Relaxed crystal structures

SrMg2O3 (P-3m1), relaxed in r2SCAN:
{"group": "P-3m1", "cell": {"a": 3.188, "c": 7.937}, "sites": [["Sr", "1a", 0, 0, 0], ["Mg", "2d", "1/3", "2/3", 0.3513], ["O", "1b", 0, 0, 0.5], ["O", "2d", "1/3", "2/3", 0.796]]}

RaCa2O3 (P-3m1), relaxed in r2SCAN:
{"group": "P-3m1", "cell": {"a": 3.585, "c": 8.979}, "sites": [["Ra", "1a", 0, 0, 0], ["Ca", "2d", "1/3", "2/3", 0.3508], ["O", "1b", 0, 0, 0.5], ["O", "2d", "1/3", "2/3", 0.798]]}

RaSr2O3 (P-3m1), relaxed in r2SCAN:
{"group": "P-3m1", "cell": {"a": 3.769, "c": 9.332}, "sites": [["Ra", "1a", 0, 0, 0], ["Sr", "2d", "1/3", "2/3", 0.3439], ["O", "1b", 0, 0, 0.5], ["O", "2d", "1/3", "2/3", 0.8118]]}

BaCd2O3 (P-3m1), relaxed in r2SCAN:
{"group": "P-3m1", "cell": {"a": 3.545, "c": 8.435}, "sites": [["Ba", "1a", 0, 0, 0], ["Cd", "2d", "1/3", "2/3", 0.3497], ["O", "1b", 0, 0, 0.5], ["O", "2d", "1/3", "2/3", 0.8018]]}

CaCd2O3 (P-3m1), relaxed in r2SCAN:
{"group": "P-3m1", "cell": {"a": 3.365, "c": 8.086}, "sites": [["Ca", "1a", 0, 0, 0], ["Cd", "2d", "1/3", "2/3", 0.3339], ["O", "1b", 0, 0, 0.5], ["O", "2d", "1/3", "2/3", 0.8349]]}
